Relaxed structures: Fd-3m Si(111) on R-3c IrF3(0001)

7 cells of Si(111) on 4 of IrF3(0001), with [12-3] along [2-1-10]; the film is strained by −3.8% and −3.8% in the plane and +2.1% along its normal. The learned potential PET-MAD placed the film on the substrate, for up to three pairs of terminations. DFT then relaxed up to 6 Å on each side of the interface, with the rest of the substrate held and the rest of the film rigid, and the same atoms of each slab alone.

The strained slab of Fd-3m Si(111) alone (H7Si112), relaxed in r2SCAN+rVV10:
119
Lattice="4.8882 8.4665 0 -9.7763 0 0 0 0 38.4" pbc="T T F"
Si -2.427 2.345 6.166
Si 1.16 3.765 6.458
Si -9.404 0.203 6.745
Si -1.053 4.017 6.888
Si -4.39 2.915 7.13
Si -6.003 1.388 7.348
Si 2.333 5.273 7.692
Si -1.621 0.854 7.811
Si -8.204 1.903 7.814
Si 1.884 7.459 7.871
Si -5.179 4.862 8.003
Si -1.743 5.91 8.014
Si -0.385 7.8 8.011
Si -3.911 6.809 8.055
Si -1.959 1.312 10.117
Si -8.289 2.474 10.122
Si 2.127 6.187 10.13
Si -4.836 3.816 10.152
Si -1.347 4.996 10.197
Si -5.491 0.079 10.262
Si -4.1 7.316 10.315
Si -4.077 1.751 10.963
Si -0.599 2.937 10.997
Si -6.94 4.128 11.019
Si -7.599 0.504 11.075
Si -3.409 5.314 11.138
Si 0.079 6.536 11.113
Si 3.555 7.766 11.063
Si -7.581 0.442 13.405
Si -4.09 1.652 13.405
Si -0.598 2.861 13.405
Si -6.883 4.071 13.405
Si -3.392 5.28 13.405
Si 0.1 6.49 13.405
Si 3.592 7.699 13.405
Si 0.101 0.845 14.259
Si -6.184 2.054 14.259
Si -2.693 3.264 14.259
Si 0.799 4.473 14.259
Si -5.486 5.683 14.259
Si -1.994 6.893 14.259
Si 1.497 8.102 14.259
Si 0.1 0.845 16.607
Si -6.185 2.055 16.607
Si -2.693 3.264 16.607
Si 0.798 4.474 16.607
Si -5.486 5.683 16.607
Si -1.995 6.893 16.607
Si 1.497 8.102 16.607
Si -5.486 0.039 17.461
Si -1.994 1.248 17.461
Si -8.279 2.458 17.461
Si -4.788 3.667 17.461
Si -1.296 4.877 17.461
Si 2.195 6.086 17.461
Si -4.089 7.296 17.461
Si -5.487 0.039 19.808
Si -1.995 1.249 19.808
Si -8.28 2.458 19.808
Si -4.788 3.668 19.808
Si -1.297 4.877 19.808
Si 2.195 6.087 19.808
Si -4.09 7.296 19.808
Si -7.581 0.442 20.662
Si -4.089 1.651 20.662
Si -0.598 2.861 20.662
Si -6.883 4.07 20.662
Si -3.391 5.28 20.662
Si 0.101 6.489 20.662
Si 3.592 7.699 20.662
Si -7.581 0.442 23.01
Si -4.09 1.652 23.01
Si -0.598 2.861 23.01
Si -6.883 4.071 23.01
Si -3.392 5.28 23.01
Si 0.1 6.49 23.01
Si 3.592 7.699 23.01
Si 0.101 0.845 23.864
Si -6.184 2.054 23.864
Si -2.693 3.264 23.864
Si 0.799 4.473 23.864
Si -5.486 5.683 23.864
Si -1.994 6.893 23.864
Si 1.497 8.102 23.864
Si 0.099 0.844 26.205
Si -6.186 2.054 26.205
Si -2.694 3.263 26.205
Si 0.798 4.473 26.205
Si -5.487 5.682 26.205
Si -1.996 6.892 26.205
Si 1.496 8.101 26.205
Si -5.487 0.038 27.055
Si -1.996 1.248 27.055
Si -8.281 2.457 27.055
Si -4.789 3.667 27.055
Si -1.297 4.877 27.055
Si 2.194 6.086 27.055
Si -4.091 7.295 27.055
Si -5.494 0.04 29.395
Si -2.002 1.249 29.395
Si -8.287 2.459 29.395
Si -4.795 3.668 29.395
Si -1.304 4.878 29.395
Si 2.188 6.087 29.395
Si -4.097 7.297 29.395
Si -7.588 0.443 30.222
Si -4.097 1.652 30.222
Si -0.605 2.862 30.222
Si -6.89 4.072 30.222
Si -3.398 5.281 30.222
Si 0.093 6.49 30.222
Si 3.585 7.7 30.222
H -7.588 0.446 31.715
H -4.096 1.655 31.715
H -0.605 2.865 31.715
H -6.889 4.074 31.715
H -3.398 5.284 31.715
H 0.094 6.493 31.715
H 3.585 7.703 31.715

The interface (F96H7Ir32Si112), relaxed in r2SCAN+rVV10:
247
Lattice="4.8882 8.4665 0 -9.7763 0 0 0 0 57.6" pbc="T T F"
F -8.791 0.244 7.135
F -3.903 0.244 7.135
F -7.937 3.008 7.264
F -3.049 3.008 7.264
Ir -4.763 2.086 7.392
Ir 0.125 2.086 7.392
F -6.418 0.984 7.503
F -1.53 0.984 7.503
F -5.605 3.898 7.583
F -0.717 3.898 7.583
F -3.096 5.57 7.583
F 1.792 5.57 7.583
F -0.995 6.98 7.768
F 3.893 6.98 7.768
Ir -7.262 4.221 8.689
Ir -2.374 4.221 8.689
Ir -0.247 8.421 8.693
Ir 4.642 8.421 8.693
F -4.053 4.272 9.812
F 0.835 4.272 9.812
F -4.108 7.122 9.831
F 0.78 7.122 9.831
F -6.492 2.744 9.884
F -1.604 2.744 9.884
F -4.155 1.344 9.999
F 0.733 1.344 9.999
F -1.68 5.597 9.97
F 3.208 5.597 9.97
F -1.677 8.319 10.055
F 3.212 8.319 10.055
Ir -4.879 5.655 11.04
Ir 0.009 5.655 11.04
Ir -7.351 1.391 11.087
Ir -2.462 1.391 11.087
F -8.197 0 12.218
F -3.309 0 12.218
F -5.678 1.367 12.218
F -0.789 1.367 12.218
F -3.234 2.866 12.218
F 1.655 2.866 12.218
F -5.753 4.233 12.218
F -0.865 4.233 12.218
F -3.234 5.601 12.218
F 1.655 5.601 12.218
F -0.789 7.099 12.218
F 4.099 7.099 12.218
Ir -4.888 2.822 13.352
Ir 0 2.822 13.352
Ir -2.444 7.056 13.352
Ir 2.444 7.056 13.352
F -6.543 0.044 14.486
F -1.655 0.044 14.486
F -8.911 1.411 14.486
F -4.023 1.411 14.486
F -6.543 2.778 14.486
F -1.655 2.778 14.486
F -4.099 4.277 14.486
F 0.79 4.277 14.486
F -6.467 5.644 14.486
F -1.579 5.644 14.486
F -4.099 7.012 14.486
F 0.79 7.012 14.486
Ir -4.888 0 15.619
Ir 0 0 15.619
Ir -2.444 4.233 15.619
Ir 2.444 4.233 15.619
F -5.678 1.455 16.753
F -0.789 1.455 16.753
F -3.309 2.822 16.753
F 1.579 2.822 16.753
F -5.678 4.19 16.753
F -0.789 4.19 16.753
F -3.234 5.688 16.753
F 1.655 5.688 16.753
F -0.865 7.056 16.753
F 4.023 7.056 16.753
F -3.234 8.423 16.753
F 1.655 8.423 16.753
Ir -7.332 1.411 17.887
Ir -2.444 1.411 17.887
Ir -4.888 5.644 17.887
Ir 0 5.644 17.887
F -4.117 1.395 18.993
F 0.799 1.412 19.041
F -6.487 2.832 19.048
F -1.652 2.865 19.008
F -1.676 5.578 18.989
F -4.073 7.099 19.016
F 0.754 7.111 19.038
F -1.591 8.443 19.008
F 3.264 8.393 18.961
F -4.052 4.233 19.077
F 0.91 4.312 19.059
F -6.521 5.601 19.077
Ir -0.002 2.894 20.128
Ir -4.858 2.782 20.215
Ir -2.429 7.026 20.158
Ir 2.402 7.05 20.174
F -0.914 1.389 21.074
F -3.421 0.055 21.227
F 1.719 3.055 21.192
F -0.858 4.378 21.186
F -8.035 0.039 21.27
F -5.753 1.306 21.281
F -3.157 2.784 21.342
F -3.309 5.647 21.35
F -5.724 6.878 21.287
F -0.828 6.953 21.378
F -5.586 4.161 21.494
F 1.631 5.725 21.458
Ir 4.87 8.445 22.215
Ir -2.382 4.242 22.466
Ir -0.065 8.423 22.519
Ir -7.268 4.276 22.558
F 0.843 1.595 22.988
F 3.113 8.275 23.156
F -4.111 1.441 23.529
F -1.417 2.816 23.459
F -4.132 7.152 23.485
F -6.624 2.777 23.699
F 0.805 4.618 23.731
F -1.732 5.842 23.696
F -1.667 8.177 23.93
F -3.699 3.963 24.028
F -6.1 5.366 24.008
F 0.766 7.227 24.033
Ir -2.29 1.125 24.718
Ir -8.272 2.014 24.916
Si -1.995 6.814 25.173
Si 0.656 4.206 25.439
Si -3.082 3.184 25.581
Si 1.28 7.93 25.578
Si -0.183 0.609 25.655
Si -5.741 5.443 25.669
Si -4.129 7.029 26.179
Si -1.477 4.753 26.266
Si 1.956 5.872 26.518
Si -5.115 3.419 26.642
Si -0.788 8.284 26.612
Si -6.797 1.834 26.658
Si -1.795 1.675 26.988
Si 0.464 2.504 26.992
Si -1.274 4.507 28.693
Si -4.068 6.917 28.665
Si -8.124 2.044 28.92
Si -4.761 3.385 28.942
Si 2.147 5.734 28.864
Si -0.586 8.084 28.921
Si -2.011 0.831 29.076
Si -3.314 4.966 29.703
Si 0.07 6.073 29.747
Si 3.653 7.251 29.714
Si -2.7 8.453 29.742
Si -4.142 1.31 29.754
Si -0.561 2.525 29.752
Si -6.871 3.763 29.761
Si -7.599 0.082 32.085
Si -4.107 1.291 32.085
Si -0.616 2.501 32.085
Si -6.901 3.71 32.085
Si -3.409 4.92 32.085
Si 0.083 6.129 32.085
Si 3.574 7.339 32.085
Si 0.083 0.485 32.939
Si -6.202 1.694 32.939
Si -2.71 2.904 32.939
Si 0.781 4.113 32.939
Si -5.503 5.323 32.939
Si -2.012 6.532 32.939
Si 1.48 7.742 32.939
Si 0.083 0.485 35.287
Si -6.202 1.694 35.287
Si -2.711 2.904 35.287
Si 0.781 4.114 35.287
Si -5.504 5.323 35.287
Si -2.012 6.533 35.287
Si 1.479 7.742 35.287
Si -2.012 0.888 36.141
Si -8.297 2.097 36.141
Si -4.805 3.307 36.141
Si -1.314 4.516 36.141
Si 2.178 5.726 36.141
Si -4.107 6.935 36.141
Si -0.615 8.145 36.141
Si -2.012 0.888 38.489
Si -8.297 2.098 38.489
Si -4.806 3.307 38.489
Si -1.314 4.517 38.489
Si 2.177 5.726 38.489
Si -4.107 6.936 38.489
Si -0.616 8.145 38.489
Si -7.598 0.082 39.343
Si -4.107 1.291 39.343
Si -0.615 2.501 39.343
Si -6.9 3.71 39.343
Si -3.409 4.92 39.343
Si 0.083 6.129 39.343
Si 3.575 7.338 39.343
Si -7.599 0.082 41.69
Si -4.107 1.291 41.69
Si -0.616 2.501 41.69
Si -6.901 3.71 41.69
Si -3.409 4.92 41.69
Si 0.083 6.129 41.69
Si 3.574 7.339 41.69
Si 0.083 0.485 42.544
Si -6.202 1.694 42.544
Si -2.71 2.904 42.544
Si 0.781 4.113 42.544
Si -5.503 5.323 42.544
Si -2.012 6.532 42.544
Si 1.48 7.742 42.544
Si 0.082 0.484 44.886
Si -6.203 1.693 44.886
Si -2.711 2.903 44.886
Si 0.78 4.112 44.886
Si -5.505 5.322 44.886
Si -2.013 6.531 44.886
Si 1.478 7.741 44.886
Si -2.013 0.888 45.735
Si -8.298 2.097 45.735
Si -4.807 3.307 45.735
Si -1.315 4.516 45.735
Si 2.177 5.726 45.735
Si -4.108 6.935 45.735
Si -0.617 8.145 45.735
Si -2.02 0.889 48.075
Si -8.304 2.098 48.075
Si -4.813 3.308 48.075
Si -1.321 4.517 48.075
Si 2.17 5.727 48.075
Si -4.115 6.936 48.075
Si -0.623 8.146 48.075
Si -7.606 0.083 48.903
Si -4.114 1.292 48.903
Si -0.623 2.502 48.903
Si -6.908 3.711 48.903
Si -3.416 4.921 48.903
Si 0.076 6.13 48.903
Si 3.567 7.34 48.903
H -7.605 0.085 50.396
H -4.114 1.295 50.396
H -0.622 2.505 50.396
H -6.907 3.714 50.396
H -3.415 4.923 50.396
H 0.076 6.133 50.396
H 3.568 7.343 50.396
